Relaxed crystal structures

HfSi31 (I-43m), relaxed in r2SCAN:
{"group": "I-43m", "cell": {"a": 10.973}, "sites": [["Hf", "2a", 0, 0, 0], ["Si", "6b", 0, 0.5, 0.5], ["Si", "8c", 0.1365, 0.1365, 0.1365], ["Si", "24g", 0.1234, 0.1234, 0.6246], ["Si", "24g", 0.2469, 0.2469, 0.4997]]}

HfSi31 (I-43m), relaxed in HSE06:
{"group": "I-43m", "cell": {"a": 10.966}, "sites": [["Hf", "2a", 0, 0, 0], ["Si", "6b", 0, 0.5, 0.5], ["Si", "8c", 0.1368, 0.1368, 0.1368], ["Si", "24g", 0.1233, 0.1233, 0.6246], ["Si", "24g", 0.2467, 0.2467, 0.4997]]}

RuSi31 (I-43m), relaxed in r2SCAN:
{"group": "I-43m", "cell": {"a": 10.873}, "sites": [["Ru", "2a", 0, 0, 0], ["Si", "6b", 0, 0.5, 0.5], ["Si", "8c", 0.1229, 0.1229, 0.1229], ["Si", "24g", 0.1252, 0.1252, 0.625], ["Si", "24g", 0.2496, 0.2496, 0.9993]]}

NbSi31 (I-43m), relaxed in r2SCAN:
{"group": "I-43m", "cell": {"a": 10.944}, "sites": [["Nb", "2a", 0, 0, 0], ["Si", "6b", 0, 0.5, 0.5], ["Si", "8c", 0.1327, 0.1327, 0.1327], ["Si", "24g", 0.1239, 0.1239, 0.6247], ["Si", "24g", 0.2478, 0.2478, 0.4995]]}

Si31Bi (I-43m), relaxed in r2SCAN:
{"group": "I-43m", "cell": {"a": 10.965}, "sites": [["Si", "6b", 0, 0.5, 0.5], ["Si", "8c", 0.1394, 0.1394, 0.1394], ["Si", "24g", 0.1235, 0.1235, 0.6249], ["Si", "24g", 0.2466, 0.2466, 0.4991], ["Bi", "2a", 0, 0, 0]]}

Si31Bi (I-43m), relaxed in HSE06:
{"group": "I-43m", "cell": {"a": 10.952}, "sites": [["Si", "6b", 0, 0.5, 0.5], ["Si", "8c", 0.1389, 0.1389, 0.1389], ["Si", "24g", 0.1235, 0.1235, 0.6248], ["Si", "24g", 0.2467, 0.2467, 0.499], ["Bi", "2a", 0, 0, 0]]}

TiSi31 (I-43m), relaxed in r2SCAN:
{"group": "I-43m", "cell": {"a": 10.941}, "sites": [["Ti", "2a", 0, 0, 0], ["Si", "6b", 0, 0.5, 0.5], ["Si", "8c", 0.1324, 0.1324, 0.1324], ["Si", "24g", 0.1239, 0.1239, 0.6247], ["Si", "24g", 0.248, 0.248, 0.4997]]}

AlSi31 (I-43m), relaxed in r2SCAN:
{"group": "I-43m", "cell": {"a": 10.919}, "sites": [["Al", "2a", 0, 0, 0], ["Si", "6b", 0, 0.5, 0.5], ["Si", "8c", 0.1286, 0.1286, 0.1286], ["Si", "24g", 0.1241, 0.1241, 0.6253], ["Si", "24g", 0.249, 0.249, 0.5009]]}

GeSi31 (I-43m), relaxed in r2SCAN:
{"group": "I-43m", "cell": {"a": 10.9}, "sites": [["Ge", "2a", 0, 0, 0], ["Si", "6b", 0, 0.5, 0.5], ["Si", "8c", 0.1268, 0.1268, 0.1268], ["Si", "24g", 0.1247, 0.1247, 0.6251], ["Si", "24g", 0.2495, 0.2495, 0.5001]]}

Si31P (I-43m), relaxed in r2SCAN:
{"group": "I-43m", "cell": {"a": 10.858}, "sites": [["Si", "6b", 0, 0.5, 0.5], ["Si", "8c", 0.1245, 0.1245, 0.1245], ["Si", "24g", 0.1257, 0.1257, 0.6247], ["Si", "24g", 0.2494, 0.2494, 0.9985], ["P", "2a", 0, 0, 0]]}

FeSi31 (I-43m), relaxed in r2SCAN:
{"group": "I-43m", "cell": {"a": 10.854}, "sites": [["Fe", "2a", 0, 0, 0], ["Si", "6b", 0, 0.5, 0.5], ["Si", "8c", 0.12, 0.12, 0.12], ["Si", "24g", 0.1256, 0.1256, 0.625], ["Si", "24g", 0.2488, 0.2488, 0.9994]]}
